Relaxed point defects in PbSr2O4 (Pbam)

Each is one defect in a periodic cell, named by the atoms that it adds and removes. Nearby atoms may have rearranged, and its site needn't be the most stable one. Unless it was free, the lattice is the bulk crystal's, which may come from another functional.

One O vacancy (O47Pb12Sr24, charge +2), loosely relaxed in r2SCAN:
83
Lattice="6.1681 -10.1309 0 6.1681 10.1309 0 6.1681 0 10.5372" pbc="T T T"
O 5.394 -8.208 0.04
O 10.098 -3.097 0.003
O 6.972 -1.95 0.014
Pb 6.166 0.009 0.017
O 2.243 3.079 0.046
O 7.027 8.263 0.047
Sr 6.592 -6.758 1.755
O 4.468 -5.567 1.754
O 7.887 -4.522 1.756
Sr 5.735 -3.232 1.755
Sr 2.692 -1.972 1.754
Sr 8.794 -1.832 1.754
O 11.057 -0.498 1.757
O 4.7 -0.447 1.755
O 7.559 0.51 1.755
Sr 9.709 1.835 1.755
Sr 3.69 1.987 1.754
Sr 6.688 3.274 1.754
O 4.476 4.532 1.755
O 7.885 5.616 1.756
Sr 5.714 6.894 1.754
O 8.411 -7.053 3.463
Pb 9.257 -5.065 3.518
O 10.098 -3.097 3.505
O 6.972 -1.952 3.494
O 13.196 -1.867 3.461
Pb 6.168 0.008 3.495
O 11.562 1.922 3.469
O 5.383 1.982 3.514
O 8.453 3.109 3.51
Pb 9.267 5.059 3.53
O 10.087 7.011 3.524
Pb 12.174 -0.063 3.705
O 7.867 -4.559 5.244
O 4.767 -0.501 5.237
O 7.564 0.514 5.245
Sr 9.708 -8.294 5.256
O 10.629 -5.593 5.252
Sr 5.707 -3.252 5.264
Sr 11.877 -3.269 5.28
Sr 8.757 -1.868 5.264
O 10.868 -0.529 5.326
O 13.678 0.511 5.262
Sr 9.689 1.857 5.29
Sr 6.622 3.244 5.267
Sr 12.8 3.223 5.269
O 10.646 4.527 5.269
O 7.865 5.589 5.262
Sr 8.807 8.3 5.284
Pb 6.172 0.008 6.934
O 8.427 -7.025 7.013
Pb 9.25 -5.075 7.021
O 10.076 -3.127 7.017
O 6.964 -1.947 7.035
O 13.132 -1.946 7.012
O 5.345 1.946 7.021
O 11.513 1.947 7.027
O 8.426 3.107 7.034
Pb 9.252 5.057 7.021
O 10.076 7.004 7.029
Pb 12.34 0.01 7.103
O 17.04 -0.527 8.718
Sr 12.799 -6.906 8.778
O 10.644 -5.603 8.777
O 14.036 -4.559 8.801
Sr 11.877 -3.253 8.781
Sr 14.928 -1.869 8.781
Sr 8.808 -1.83 8.76
O 10.939 -0.5 8.806
O 7.505 0.509 8.783
O 13.729 0.512 8.799
Sr 9.705 1.836 8.79
Sr 15.856 1.857 8.757
Sr 12.79 3.245 8.78
O 10.627 4.538 8.795
O 14.034 5.588 8.783
Sr 11.877 6.86 8.766
Pb 18.341 -0.063 10.347
Pb 9.266 -5.073 10.517
O 10.087 -3.12 10.521
O 11.551 1.984 10.53
O 14.621 3.107 10.536
Pb 9.257 5.066 10.53

One O vacancy (O47Pb12Sr24, charge +1, atomic moments summing to 0.7 μB), loosely relaxed in r2SCAN:
83
Lattice="6.1681 -10.1309 0 6.1681 10.1309 0 6.1681 0 10.5372" pbc="T T T"
O 5.36 -8.151 0.022
O 10.09 -3.104 0
O 6.972 -1.953 0.01
Pb 6.161 0.01 0.01
O 2.244 3.077 0.04
O 7.035 8.196 0.024
Sr 6.581 -6.783 1.754
O 4.465 -5.557 1.755
O 7.874 -4.532 1.756
Sr 5.729 -3.23 1.755
Sr 2.666 -1.963 1.755
Sr 8.788 -1.845 1.755
O 4.704 -0.456 1.755
O 10.978 -0.517 1.756
O 7.546 0.509 1.755
Sr 9.716 1.826 1.754
Sr 3.668 1.969 1.754
Sr 6.684 3.269 1.754
O 4.473 4.526 1.755
O 7.883 5.606 1.756
Sr 5.71 6.908 1.756
O 8.412 -7.052 3.468
Pb 9.254 -5.065 3.516
O 10.09 -3.101 3.508
O 6.972 -1.953 3.499
Pb 6.161 0.01 3.501
O 5.375 1.985 3.512
O 11.528 1.979 3.488
O 8.445 3.108 3.511
Pb 9.265 5.06 3.53
O 10.091 7.013 3.522
O 7.036 8.196 3.484
Pb 12.223 -0.042 3.645
O 7.863 -4.56 5.248
O 4.771 -0.502 5.245
O 7.563 0.515 5.24
Sr 9.708 -8.296 5.26
O 10.631 -5.592 5.254
Sr 11.881 -3.256 5.274
Sr 5.707 -3.249 5.267
Sr 8.774 -1.854 5.261
O 10.904 -0.52 5.306
O 13.698 0.517 5.294
Sr 9.698 1.851 5.285
Sr 6.625 3.24 5.268
Sr 12.797 3.218 5.271
O 10.645 4.535 5.274
O 7.864 5.583 5.268
Sr 8.8 8.302 5.281
O 8.43 -7.026 7.016
Pb 9.251 -5.071 7.019
O 10.077 -3.119 7.016
O 6.974 -1.957 7.023
O 13.143 -1.958 7.023
Pb 6.177 0.009 6.955
O 5.342 1.955 7.015
O 11.511 1.955 7.032
O 8.429 3.106 7.031
Pb 9.252 5.061 7.022
O 10.077 7.013 7.031
Pb 12.347 0.009 7.085
O 17.075 -0.519 8.738
O 7.526 0.515 8.75
Sr 12.796 -6.912 8.776
O 10.643 -5.594 8.771
O 14.034 -4.561 8.796
Sr 11.878 -3.249 8.779
Sr 14.943 -1.854 8.784
Sr 8.801 -1.827 8.763
O 10.943 -0.501 8.799
O 13.729 0.513 8.804
Sr 9.707 1.833 8.785
Sr 15.867 1.85 8.762
Sr 12.793 3.241 8.778
O 10.629 4.54 8.792
O 14.035 5.583 8.778
Sr 11.882 6.873 8.77
Pb 18.389 -0.041 10.405
Pb 9.264 -5.073 10.518
O 10.091 -3.119 10.523
O 11.542 1.985 10.533
O 14.612 3.106 10.534
Pb 9.252 5.063 10.532

One Sr vacancy (O48Pb12Sr23, charge -2), loosely relaxed in r2SCAN:
83
Lattice="6.1681 -10.1309 0 6.1681 10.1309 0 6.1681 0 10.5372" pbc="T T T"
Pb 9.256 -5.04 0.022
O 6.964 -1.96 0.013
Pb 6.146 0 0.02
Pb 6.185 10.108 0.016
O 8.021 -4.356 1.756
Sr 5.758 -3.4 1.756
Sr 2.654 -1.861 1.755
Sr 8.795 -1.793 1.755
O 4.761 -0.496 1.756
O 10.968 -0.534 1.755
O 1.431 0.342 1.755
O 7.558 0.54 1.757
Sr 3.342 1.919 1.755
Sr 9.944 2.026 1.754
Sr 6.627 3.17 1.754
O 4.514 4.571 1.756
O 10.516 4.575 1.755
O 7.818 5.584 1.755
Sr 5.703 6.898 1.755
Pb 9.257 -5.041 3.49
O 10.093 -3.083 3.531
O 6.965 -1.962 3.497
O 13.159 -1.987 3.528
Pb 6.146 -0.002 3.494
Pb 12.354 -0.023 3.496
O 5.33 1.951 3.522
O 8.411 3.112 3.543
Pb 9.223 5.074 3.517
O 10.082 7.023 3.516
O 8.547 -6.993 3.604
O 11.45 1.842 3.629
Sr 12.783 3.248 5.086
Sr 9.719 -8.306 5.282
O 10.671 -5.534 5.3
O 7.861 -4.503 5.26
Sr 5.697 -3.223 5.267
Sr 11.869 -3.219 5.282
Sr 8.779 -1.846 5.26
O 10.949 -0.572 5.31
O 4.772 -0.523 5.275
O 7.544 0.499 5.279
O 13.754 0.49 5.263
Sr 9.676 1.809 5.288
Sr 6.609 3.246 5.305
O 10.623 4.564 5.273
O 7.85 5.591 5.279
Sr 8.788 8.298 5.266
O 8.401 -7.01 6.989
Pb 9.244 -5.064 7.004
O 10.056 -3.098 7.035
O 6.992 -1.958 7.016
O 13.16 -1.959 7.032
Pb 6.165 0.004 7.036
Pb 12.334 0.002 7.004
O 11.523 1.966 6.993
Pb 9.243 5.065 7.04
O 10.055 7.031 7.012
O 5.354 1.967 7.055
O 8.4 3.12 7.058
Sr 12.777 3.248 8.742
O 10.669 4.597 8.747
O 10.951 9.56 8.735
O 10.621 -5.567 8.774
O 14.031 -4.504 8.788
Sr 11.866 -3.225 8.779
Sr 8.79 -1.832 8.78
Sr 14.949 -1.846 8.786
O 10.945 -0.522 8.771
O 7.583 0.488 8.781
O 13.709 0.498 8.768
Sr 9.718 1.825 8.765
Sr 15.844 1.809 8.76
O 14.019 5.591 8.767
Sr 11.869 6.911 8.764
Sr 12.782 -6.883 8.96
O 11.451 -8.29 10.418
O 8.547 3.139 10.442
O 10.083 -3.109 10.53
O 16.261 -3.083 10.515
O 11.497 1.952 10.524
O 14.578 3.111 10.503
Pb 15.389 5.073 10.531
O 13.159 8.144 10.517

One Sr vacancy (O48Pb12Sr23, charge -1, atomic moments summing to 0.8 μB), loosely relaxed in r2SCAN:
83
Lattice="6.1681 -10.1309 0 6.1681 10.1309 0 6.1681 0 10.5372" pbc="T T T"
Pb 9.259 -5.043 0.036
O 6.968 -1.953 0.009
Pb 6.149 0.004 0.012
Pb 6.189 10.112 0.02
O 7.998 -4.359 1.754
Sr 5.766 -3.32 1.754
Sr 2.662 -1.87 1.755
Sr 8.8 -1.797 1.754
O 4.774 -0.525 1.754
O 10.968 -0.546 1.755
O 1.434 0.331 1.754
O 7.571 0.55 1.753
Sr 3.344 1.907 1.755
Sr 9.868 1.944 1.754
Sr 6.624 3.165 1.755
O 4.538 4.587 1.755
O 10.495 4.575 1.754
O 7.963 5.565 1.755
Sr 5.714 6.901 1.756
Pb 9.259 -5.043 3.474
O 10.093 -3.085 3.52
O 6.969 -1.952 3.499
O 13.167 -1.998 3.526
Pb 6.149 0.004 3.496
Pb 12.357 -0.019 3.488
O 5.333 1.951 3.516
O 10.087 6.985 3.524
O 8.554 -6.994 3.602
O 11.425 1.848 3.61
O 8.413 3.131 3.552
Pb 9.187 5.08 3.657
Sr 12.785 3.239 5.082
O 7.861 -4.502 5.24
Sr 9.719 -8.313 5.277
O 10.677 -5.535 5.284
Sr 5.71 -3.218 5.283
Sr 11.858 -3.208 5.283
Sr 8.781 -1.831 5.257
O 10.954 -0.565 5.307
O 4.776 -0.527 5.267
O 7.541 0.509 5.28
O 13.743 0.498 5.254
Sr 9.676 1.802 5.299
Sr 6.598 3.234 5.324
O 10.618 4.56 5.296
O 7.826 5.597 5.324
Sr 8.79 8.319 5.276
Pb 9.246 -5.067 6.943
O 8.403 -7.007 6.982
O 10.046 -3.102 7.033
O 6.998 -1.952 7.019
O 13.165 -1.951 7.029
Pb 6.165 0.004 7.038
Pb 12.333 0.005 7.012
O 11.517 1.963 6.989
O 10.047 7.029 7.015
O 5.349 1.963 7.058
O 8.403 3.123 7.066
Pb 9.248 5.062 7.104
Sr 15.845 1.801 8.749
Sr 12.765 3.233 8.722
O 13.992 5.596 8.723
O 10.952 9.565 8.74
O 10.618 -5.571 8.75
O 14.03 -4.502 8.806
Sr 11.878 -3.22 8.762
Sr 8.79 -1.812 8.771
Sr 14.948 -1.831 8.79
O 10.944 -0.528 8.779
O 7.576 0.498 8.793
O 13.71 0.508 8.769
Sr 9.719 1.818 8.771
O 10.678 4.596 8.764
Sr 11.859 6.924 8.765
Sr 12.786 -6.893 8.967
O 11.427 -8.283 10.438
Pb 9.188 -5.05 10.39
O 8.555 3.139 10.445
O 10.088 -3.145 10.521
O 16.261 -3.085 10.526
O 11.501 1.951 10.53
O 14.581 3.132 10.494
O 13.168 8.132 10.521

One Pb vacancy (O48Pb11Sr24, charge -4), loosely relaxed in r2SCAN:
83
Lattice="6.1681 -10.1309 0 6.1681 10.1309 0 6.1681 0 10.5372" pbc="T T T"
Pb 3.085 -5.061 -0.001
O 3.936 -3.123 -0.001
O 10.031 -3.08 0
O 6.97 -1.974 0
Pb 6.168 0.001 0
Pb 3.084 5.067 0
O 7.093 7.928 0
Sr 6.608 -7.026 1.714
O 7.847 -4.58 1.738
Sr 2.533 -1.76 1.723
O 4.794 -0.512 1.719
O 7.541 0.519 1.718
Sr 9.802 1.766 1.723
O 4.488 4.583 1.739
Sr 5.727 7.031 1.716
O 4.481 -5.53 1.799
Sr 5.683 -3.246 1.759
Sr 8.771 -1.841 1.783
Sr 3.563 1.847 1.782
Sr 6.651 3.249 1.758
O 7.854 5.533 1.798
O 10.663 -0.525 2.304
O 1.671 0.531 2.303
O 8.464 -6.989 3.542
Pb 9.252 -5.061 3.515
O 10.039 -3.135 3.542
O 6.979 -1.988 3.495
Pb 6.169 0 3.478
Pb 12.336 0.001 3.531
O 5.356 1.99 3.496
O 8.454 3.094 3.514
Pb 9.254 5.072 3.509
O 10.051 7.048 3.514
O 13.144 -2.013 3.581
O 11.528 2.016 3.581
O 4.792 -0.508 5.139
O 7.544 0.514 5.139
Sr 9.703 -8.344 5.271
O 10.66 -5.559 5.273
O 7.842 -4.568 5.273
Sr 5.704 -3.232 5.262
Sr 11.873 -3.23 5.273
Sr 8.799 -1.784 5.27
Sr 9.704 1.789 5.265
Sr 6.63 3.236 5.263
Sr 12.798 3.236 5.274
O 10.662 4.572 5.262
O 7.842 5.564 5.262
Sr 8.799 8.348 5.265
O 10.958 -0.508 5.396
O 13.712 0.514 5.396
O 8.452 -7.04 7.022
Pb 9.251 -5.064 7.027
O 10.05 -3.087 7.021
O 6.975 -2.013 6.954
O 13.147 -1.987 7.04
Pb 6.167 0.002 7.005
O 5.359 2.016 6.955
O 11.524 1.991 7.041
O 8.465 3.14 6.994
Pb 9.252 5.067 7.019
O 10.038 6.995 6.994
Pb 12.336 0.002 7.056
O 16.832 -0.526 8.233
O 7.841 0.529 8.23
O 10.648 -5.529 8.737
O 14.023 5.534 8.738
Sr 12.776 -7.025 8.82
O 14.017 -4.579 8.797
Sr 11.852 -3.245 8.778
Sr 8.7 -1.762 8.813
Sr 14.939 -1.842 8.753
O 10.963 -0.514 8.818
O 13.708 0.518 8.817
Sr 9.731 1.847 8.753
Sr 15.97 1.764 8.812
Sr 12.819 3.251 8.777
O 10.655 4.585 8.797
Sr 11.894 7.031 8.82
O 11.41 -7.925 10.536
O 11.534 1.976 10.536
O 8.472 3.085 10.536
O 14.568 3.131 10.536

One interstitial O atom (O49Pb12Sr24, charge -2), loosely relaxed in r2SCAN:
85
Lattice="6.1681 -10.1309 0 6.1681 10.1309 0 6.1681 0 10.5372" pbc="T T T"
Pb 6.166 -10.117 0.004
O 5.301 -8.162 0.016
O 4.558 -0.522 1.432
O 7.373 0.661 1.431
Sr 6.582 -6.89 1.747
Sr 5.654 -3.142 1.727
Sr 2.569 -1.841 1.718
O 11.023 -0.579 1.672
Sr 3.543 1.772 1.733
Sr 6.573 3.242 1.681
O 4.435 4.565 1.743
O 7.816 5.582 1.73
Sr 5.664 6.911 1.736
O 4.441 -5.542 1.753
O 7.802 -4.553 1.751
Sr 8.772 -1.719 1.776
O 1.363 0.524 1.771
Sr 9.633 1.73 1.801
O 8.431 -7.027 3.492
Pb 9.207 -5.052 3.494
O 10.035 -3.106 3.496
O 13.12 -1.967 3.499
O 6.855 -1.908 3.488
Pb 12.289 -0.014 3.498
O 8.887 0.077 3.506
Pb 6.692 0.204 3.545
O 5.425 1.901 3.501
O 11.517 1.961 3.493
O 8.348 3.14 3.497
Pb 9.213 5.076 3.497
O 10.012 7.038 3.492
Sr 9.723 -8.336 5.246
O 10.611 -5.569 5.244
O 7.807 -4.551 5.237
Sr 5.669 -3.149 5.25
Sr 8.792 -1.728 5.222
O 13.728 0.524 5.223
Sr 9.654 1.746 5.195
Sr 12.759 3.24 5.237
O 10.618 4.593 5.24
Sr 11.845 -3.214 5.254
O 11.036 -0.579 5.315
Sr 6.587 3.26 5.316
O 7.818 5.59 5.26
Sr 8.77 8.318 5.254
O 4.691 -0.509 5.405
O 7.432 0.678 5.612
O 8.396 -7.02 6.99
Pb 9.211 -5.062 6.991
O 10.038 -3.114 6.998
O 6.945 -1.95 7.037
O 13.157 -1.972 7.02
Pb 12.346 0.016 6.982
O 11.484 1.974 6.97
O 8.393 3.149 7.017
Pb 9.225 5.081 7
O 10.034 7.031 7.026
O 11.406 -8.114 7.088
Pb 6.013 -0.003 7.075
O 10.883 -0.508 8.646
Sr 8.753 -1.822 8.746
O 13.665 0.525 8.713
Sr 9.647 1.839 8.713
Sr 12.74 3.238 8.735
O 13.985 5.567 8.743
Sr 12.742 -6.899 8.787
O 10.606 -5.569 8.759
O 13.986 -4.553 8.776
Sr 11.846 -3.235 8.751
Sr 14.914 -1.83 8.791
O 17.041 -0.508 8.843
O 7.49 0.528 8.821
Sr 15.812 1.841 8.804
O 10.606 4.575 8.757
Sr 11.847 6.895 8.769
Pb 12.167 -0.005 10.449
O 11.409 2.028 10.425
Pb 15.371 -5.063 10.531
O 10.026 -3.127 10.486
O 16.202 -3.115 10.53
O 13.108 -1.95 10.49
O 8.392 3.108 10.531
O 14.555 3.131 10.513
Pb 15.388 5.061 10.52
O 13.135 8.156 10.496

One interstitial O atom (O49Pb12Sr24, charge -1, atomic moments summing to 0.9 μB), loosely relaxed in r2SCAN:
85
Lattice="6.1681 -10.1309 0 6.1681 10.1309 0 6.1681 0 10.5372" pbc="T T T"
O 7.484 0.616 1.515
Sr 6.594 -6.893 1.739
O 4.443 -5.55 1.74
O 7.821 -4.559 1.743
Sr 5.677 -3.213 1.733
Sr 2.612 -1.808 1.732
O 11.012 -0.553 1.686
O 4.777 -0.493 1.734
Sr 3.541 1.831 1.748
Sr 6.598 3.247 1.713
O 4.441 4.556 1.741
O 7.827 5.604 1.723
Sr 5.676 6.922 1.732
Sr 8.771 -1.76 1.758
O 1.394 0.525 1.754
Sr 9.672 1.814 1.768
O 8.667 0.167 3.378
O 8.419 -7.018 3.494
Pb 9.214 -5.051 3.497
O 10.033 -3.099 3.49
O 6.884 -1.99 3.495
O 13.138 -1.953 3.492
Pb 6.305 0.043 3.538
Pb 12.31 -0.001 3.49
O 5.391 1.947 3.5
O 11.514 1.961 3.493
O 8.369 3.172 3.495
Pb 9.211 5.097 3.499
O 10.024 7.041 3.493
O 10.608 -5.571 5.25
O 7.815 -4.558 5.239
Sr 11.835 -3.209 5.244
Sr 8.745 -1.75 5.208
O 13.713 0.523 5.241
Sr 9.629 1.785 5.189
Sr 12.752 3.235 5.247
O 10.611 4.579 5.248
Sr 9.698 -8.3 5.252
Sr 5.67 -3.213 5.26
O 4.74 -0.497 5.262
O 10.966 -0.541 5.271
Sr 6.588 3.242 5.292
O 7.819 5.603 5.266
Sr 8.769 8.315 5.253
O 7.444 0.59 5.521
O 8.39 -7.018 7.005
Pb 9.205 -5.059 6.994
O 10.026 -3.103 6.985
O 6.928 -1.968 7.023
O 13.127 -1.951 7.012
Pb 12.314 0.015 6.983
O 11.467 1.961 6.983
O 8.395 3.134 7.011
Pb 9.217 5.078 7
O 10.028 7.037 7.022
O 11.419 -8.142 7.062
Pb 6.063 -0.003 7.056
Sr 11.837 -3.233 8.749
Sr 8.741 -1.832 8.732
O 10.885 -0.513 8.73
O 13.662 0.521 8.734
Sr 9.655 1.838 8.731
Sr 12.747 3.236 8.75
Sr 12.746 -6.893 8.774
O 10.606 -5.556 8.761
O 13.992 -4.546 8.772
Sr 14.915 -1.832 8.781
O 17.056 -0.511 8.795
O 7.507 0.523 8.808
Sr 15.82 1.841 8.798
O 10.607 4.563 8.759
O 13.992 5.585 8.753
Sr 11.842 6.898 8.771
Pb 12.337 -10.12 10.531
O 11.488 -8.166 10.532
Pb 15.382 -5.057 10.526
O 10.037 -3.089 10.503
O 16.204 -3.107 10.524
O 13.104 -1.957 10.503
Pb 12.229 -0.015 10.472
O 11.451 1.972 10.481
O 8.404 3.113 10.522
O 14.557 3.142 10.512
Pb 15.387 5.085 10.519
O 13.147 8.169 10.508

One interstitial Sr atom (O48Pb12Sr25, charge +2), loosely relaxed in r2SCAN:
85
Lattice="6.1681 -10.1309 0 6.1681 10.1309 0 6.1681 0 10.5372" pbc="T T T"
Pb 12.213 -0.043 0
Sr 6.625 -6.904 1.744
O 4.48 -5.578 1.739
O 7.866 -4.563 1.736
Sr 5.72 -3.236 1.744
O 4.725 -0.496 1.73
O 1.443 0.499 1.732
Sr 8.792 -1.826 1.754
O 10.946 -0.528 1.762
O 7.554 0.531 1.76
Sr 9.718 1.825 1.755
Sr 6.677 3.245 1.753
O 4.472 4.558 1.773
O 7.873 5.575 1.769
Sr 5.672 6.886 1.757
Sr 2.55 -2.12 1.927
Sr 3.639 2.146 1.952
Pb 9.215 -5.006 3.549
O 10.066 -3.084 3.501
O 6.979 -1.956 3.489
O 13.113 -1.961 3.539
Pb 6.152 -0.014 3.53
Pb 12.359 0.01 3.528
O 5.405 1.962 3.548
O 11.532 1.954 3.491
O 8.443 3.092 3.501
Pb 9.294 5.019 3.541
O 8.397 -6.961 3.568
O 10.113 6.97 3.558
O 10.636 -5.597 5.24
Sr 8.799 -1.812 5.238
Sr 9.709 1.813 5.232
O 7.87 5.605 5.235
Sr 9.709 -8.318 5.301
O 7.869 -4.525 5.295
Sr 5.718 -3.242 5.272
Sr 11.889 -3.242 5.259
O 4.776 -0.502 5.268
O 10.945 -0.503 5.265
O 7.567 0.502 5.264
O 13.734 0.5 5.268
Sr 6.618 3.251 5.26
Sr 12.788 3.252 5.273
O 10.636 4.533 5.294
Sr 8.8 8.316 5.293
O 8.443 -7.042 7.031
Pb 9.29 -5.116 6.991
O 10.112 -3.164 6.972
O 6.943 -1.961 6.992
O 13.147 -1.953 7.042
Pb 6.192 0.012 7.004
Pb 12.318 -0.011 7.005
O 5.364 1.954 7.042
O 11.573 1.964 6.984
O 8.396 3.171 6.965
Pb 9.215 5.126 6.983
O 10.066 7.048 7.031
Sr 8.716 -2.123 8.602
Sr 9.809 2.149 8.579
Sr 12.792 -6.901 8.789
O 10.647 -5.577 8.792
O 14.034 -4.562 8.795
Sr 11.889 -3.234 8.787
Sr 14.961 -1.825 8.779
O 10.893 -0.498 8.802
O 17.117 -0.528 8.771
O 7.613 0.498 8.796
O 13.724 0.53 8.773
Sr 15.887 1.826 8.778
Sr 12.847 3.244 8.778
O 10.641 4.559 8.76
O 14.04 5.574 8.764
Sr 11.839 6.886 8.775
O 11.511 -8.186 10.534
Pb 9.274 -5.079 10.535
Pb 15.407 -5.058 10.534
O 10.034 -3.066 10.534
O 16.247 -3.104 10.535
O 13.167 -1.947 10.535
Pb 12.45 0.038 10.534
Sr 9.251 0.054 10.534
O 11.422 1.904 10.534
O 8.489 3.045 10.534
O 14.602 3.099 10.535
O 13.244 8.226 10.534

One interstitial Pb atom (O48Pb13Sr24, charge +4), loosely relaxed in r2SCAN:
85
Lattice="6.1681 -10.1309 0 6.1681 10.1309 0 6.1681 0 10.5372" pbc="T T T"
O 3.908 -3.105 0.003
O 6.997 -2.07 0.002
Pb 9.177 5.1 0.01
O 5.461 1.919 0.079
O 8.313 3.038 0.117
Pb 6.862 2.503 1.595
Sr 5.671 7.166 1.568
Sr 6.632 -6.909 1.736
O 7.856 -4.578 1.735
Sr 5.7 -3.311 1.742
Sr 8.787 -1.899 1.734
Sr 2.653 -1.807 1.745
O 10.971 -0.551 1.728
O 1.39 0.513 1.744
O 7.584 0.486 1.718
Sr 3.511 1.866 1.746
O 4.486 4.467 1.689
O 10.56 4.478 1.732
O 4.836 -0.483 1.758
Sr 9.889 1.755 1.755
O 7.826 5.63 1.773
O 5.54 2.062 3.305
O 8.167 3.107 3.286
Sr 6.066 4.846 3.375
O 8.406 -7.045 3.502
Pb 9.08 -5.055 3.517
O 10.174 -3.243 3.484
O 7.012 -2.038 3.486
O 13.148 -2.003 3.501
Pb 12.38 -0.021 3.505
O 11.527 1.928 3.519
Pb 9.293 5.062 3.469
O 10.09 7.025 3.496
Pb 6.13 -0.13 3.555
O 7.765 5.436 5.15
O 10.67 -5.664 5.224
Sr 5.692 -3.314 5.249
O 4.738 -0.451 5.195
O 7.515 0.484 5.211
O 10.55 4.438 5.175
Sr 8.801 8.305 5.244
Sr 9.688 -8.278 5.251
O 7.842 -4.582 5.287
Sr 8.773 -1.879 5.258
O 10.953 -0.548 5.269
O 13.733 0.514 5.26
Sr 9.75 1.759 5.256
Sr 12.777 3.198 5.272
Sr 11.84 -3.041 5.391
Sr 6.71 2.909 5.468
O 8.423 -7.064 7.025
Pb 9.263 -5.135 7.04
O 10.044 -3.183 7.038
O 6.956 -1.992 6.97
Pb 12.364 0.02 7.011
O 11.502 1.936 7.021
O 8.477 3.036 7.035
Pb 9.218 5.017 6.998
O 10.042 6.958 6.955
O 13.16 -1.934 7.066
Pb 6.12 -0.07 7.063
O 5.281 1.871 7.065
O 14.017 -4.615 8.732
Sr 8.796 -1.852 8.743
O 7.549 0.521 8.722
O 10.623 4.516 8.725
Sr 11.868 6.857 8.73
Sr 12.771 -6.926 8.802
Sr 11.874 -3.339 8.788
Sr 14.968 -1.881 8.754
O 17.109 -0.562 8.784
O 10.908 -0.508 8.776
O 13.673 0.481 8.835
Sr 9.699 1.815 8.778
Sr 15.837 1.776 8.802
Sr 12.758 3.263 8.75
O 14.012 5.52 8.81
O 10.555 -5.668 8.861
Pb 12.268 -0.194 10.431
O 11.517 -8.186 10.519
O 16.205 -3.151 10.487
Pb 6.216 0.022 10.486
O 8.432 3.079 10.525
Pb 9.269 5.019 10.481
O 13.208 8.209 10.456

One interstitial Pb atom (O48Pb13Sr24, charge +2), loosely relaxed in r2SCAN:
85
Lattice="6.1681 -10.1309 0 6.1681 10.1309 0 6.1681 0 10.5372" pbc="T T T"
O 5.641 -8.644 0
Pb 3.099 -5.051 0
Pb 9.252 -5.055 -0.001
O 6.936 -1.966 -0.001
O 4.503 -5.588 1.732
O 7.899 -4.52 1.683
Sr 5.659 -3.235 1.733
O 7.577 0.52 1.723
Sr 6.703 3.233 1.729
O 4.468 4.585 1.678
O 7.876 5.569 1.74
Sr 6.626 -6.855 1.84
Sr 8.647 -1.917 1.812
Sr 2.631 -1.815 1.829
O 4.789 -0.483 1.755
Sr 9.725 1.856 1.819
Sr 5.754 6.807 1.844
Sr 3.704 1.978 1.858
O 10.723 -0.537 1.988
O 7.779 -9.533 2.3
O 8.437 -6.933 3.526
O 10.072 -3.115 3.512
O 6.94 -1.988 3.515
O 13.117 -1.96 3.534
Pb 6.182 0.011 3.452
O 5.414 2.008 3.524
O 8.462 3.123 3.511
Pb 9.265 5.071 3.508
O 10.058 7.028 3.503
Pb 9.248 -5.023 3.573
O 11.515 1.97 3.55
Pb 12.396 0.039 3.687
O 7.58 0.509 5.118
Sr 9.705 -8.305 5.245
Sr 5.708 -3.223 5.238
O 4.792 -0.494 5.215
Sr 6.627 3.275 5.232
O 7.865 5.611 5.238
O 10.653 -5.553 5.275
O 7.864 -4.52 5.296
Sr 11.876 -3.222 5.297
Sr 8.794 -1.812 5.259
O 10.959 -0.494 5.321
Sr 9.705 1.827 5.288
Sr 12.795 3.276 5.302
O 10.651 4.578 5.259
Sr 8.794 8.322 5.278
O 13.749 0.51 5.419
Pb 6.227 0.038 6.851
O 8.462 -7.008 7.024
Pb 9.266 -5.059 7.025
O 10.059 -3.104 7.032
O 6.948 -1.961 7
O 13.108 -1.988 7.02
O 5.347 1.971 6.984
O 11.582 2.009 7.011
O 8.436 3.197 7.009
Pb 9.246 5.107 6.962
O 10.072 7.015 7.023
Pb 12.35 0.011 7.082
O 7.779 0.596 8.237
O 16.889 -0.536 8.546
Sr 12.793 -6.855 8.695
Sr 14.813 -1.917 8.722
Sr 8.798 -1.815 8.706
Sr 15.893 1.855 8.715
Sr 9.872 1.979 8.678
Sr 11.923 6.806 8.69
O 10.67 -5.588 8.804
Sr 11.827 -3.234 8.801
O 10.957 -0.483 8.779
O 13.744 0.52 8.812
Sr 12.871 3.231 8.806
O 14.045 5.568 8.794
O 14.067 -4.52 8.851
O 10.635 4.585 8.858
O 10.009 -3.068 10.536
O 16.386 -2.815 10.535
Pb 17.382 -0.701 10.535
Pb 12.335 0.018 10.536
Pb 7.751 0.673 10.536
O 11.557 1.996 10.536
O 8.345 3.024 10.536
O 14.701 3.088 10.536
O 13.045 8.393 10.536
